Relaxed surfaces of Pt3S4 (R-3m)

Miller indices refer to the conventional cell with roughly a = 3.6 Å, c = 33.7 Å. A slab's termination, or an adsorbate's site, needn't be the most stable one. Unless it was free, the lattice is the bulk crystal's, which may come from another functional.

A (0001) slab (Pt3S4), relaxed in r2SCAN+rVV10 with the first 3 atoms held:
7
Lattice="3.5801 0 0 -1.79 3.1004 0 0 0 22.9281" pbc="T T F"
S 1.79 1.033 9.533
S 0 0 12.035
Pt 0 2.067 13.069
S 0 0 7.106
Pt 0 2.067 8.326
Pt 1.79 1.033 14.792
S 0 0 15.82

A (0001) slab (Pt3S4), relaxed in RPBE with the first 3 atoms held:
7
Lattice="3.5801 0 0 -1.79 3.1004 0 0 0 22.9705" pbc="T T F"
Pt 1.79 1.033 9.913
S 0 0 10.962
S 0 2.067 13.422
S 0 0 7.046
Pt 0 2.067 8.108
Pt 1.79 1.033 14.664
S 0 0 15.909

A (0001) slab (Pt3S4), relaxed in RPBE with the first 4 atoms held:
7
Lattice="3.5801 0 0 -1.79 3.1004 0 0 0 22.9705" pbc="T T F"
S 0 0 5.796
Pt 0 2.067 6.858
Pt 1.79 1.033 8.663
S 0 0 9.712
S 0 2.067 14.45
Pt 1.79 1.033 15.693
S 0 0 16.934

A (0001) slab with O added as an adsorbate (OPt9S12), relaxed in RPBE with the first 12 atoms held:
22
Lattice="0 6.2008 0 -5.3701 3.1004 0 0 0 22.9705" pbc="T T F"
S 0 0 5.812
S -1.79 3.1 5.812
S -3.58 6.201 5.812
Pt -1.79 1.033 7.056
Pt -3.58 4.134 7.056
Pt 0 4.134 7.056
S -3.58 2.067 8.299
S 0 2.067 8.299
S -1.79 5.167 8.299
S 0 0 10.759
S -1.79 3.1 10.759
S -3.58 6.201 10.759
Pt -1.788 1.032 11.837
Pt -3.582 4.132 11.837
Pt 0 4.137 11.836
Pt 0 2.065 13.628
Pt -1.789 5.167 13.628
Pt -3.581 8.268 13.628
S -1.79 3.099 14.702
S -3.58 6.2 14.702
S 0 6.2 14.697
O 0 6.2 16.183

A (0001) slab with O added as an adsorbate (OPt9S12), relaxed in RPBE with the first 12 atoms held:
22
Lattice="0 6.2008 0 -5.3701 3.1004 0 0 0 22.9705" pbc="T T F"
S 0 0 5.796
S -1.79 3.1 5.796
S -3.58 6.201 5.796
Pt -3.58 2.067 6.858
Pt 0 2.067 6.858
Pt -1.79 5.167 6.858
Pt -1.79 1.033 8.663
Pt -3.58 4.134 8.663
Pt 0 4.134 8.663
S 0 0 9.712
S -1.79 3.1 9.712
S -3.58 6.201 9.712
S -3.493 2.017 15.028
S -5.257 5.08 15.028
S -1.658 5.113 15.028
Pt -1.684 0.972 16.29
Pt -3.462 4.073 16.295
Pt -5.258 7.163 16.295
S -5.262 3.038 17.443
S -1.679 3.033 17.538
S -3.466 6.138 17.538
O -5.273 3.044 18.932

A (0001) slab with CO added as an adsorbate (COPt9S12), relaxed in RPBE with the first 12 atoms held:
23
Lattice="0 6.2008 0 -5.3701 3.1004 0 0 0 22.9705" pbc="T T F"
S 0 0 5.812
S -1.79 3.1 5.812
S -3.58 6.201 5.812
Pt -1.79 1.033 7.056
Pt -3.58 4.134 7.056
Pt 0 4.134 7.056
S -3.58 2.067 8.299
S 0 2.067 8.299
S -1.79 5.167 8.299
S 0 0 10.759
S -1.79 3.1 10.759
S -3.58 6.201 10.759
Pt -1.79 1.033 11.84
Pt -3.58 4.134 11.841
Pt 0 4.134 11.841
Pt -3.579 2.066 13.637
Pt 0 2.067 13.637
Pt -1.791 5.167 13.637
S 0 0 14.694
S -1.79 3.101 14.696
S -3.58 6.201 14.696
C -0.99 1.445 18.735
O -0.061 2.064 18.966

A (0001) slab with CO added as an adsorbate (COPt9S12), relaxed in RPBE with the first 12 atoms held:
23
Lattice="0 6.2008 0 -5.3701 3.1004 0 0 0 22.9705" pbc="T T F"
S 0 0 5.796
S -1.79 3.1 5.796
S -3.58 6.201 5.796
Pt -3.58 2.067 6.858
Pt 0 2.067 6.858
Pt -1.79 5.167 6.858
Pt -1.79 1.033 8.663
Pt -3.58 4.134 8.663
Pt 0 4.134 8.663
S 0 0 9.712
S -1.79 3.1 9.712
S -3.58 6.201 9.712
S -0.005 2.065 14.214
S -1.795 5.166 14.214
S -3.586 8.266 14.214
Pt -3.586 4.132 15.454
Pt -0.005 4.132 15.455
Pt -1.795 7.233 15.455
S -1.795 3.098 16.696
S -3.586 6.199 16.696
S -0.005 6.2 16.697
O -1.793 5.306 20.627
C -2.564 4.538 20.963
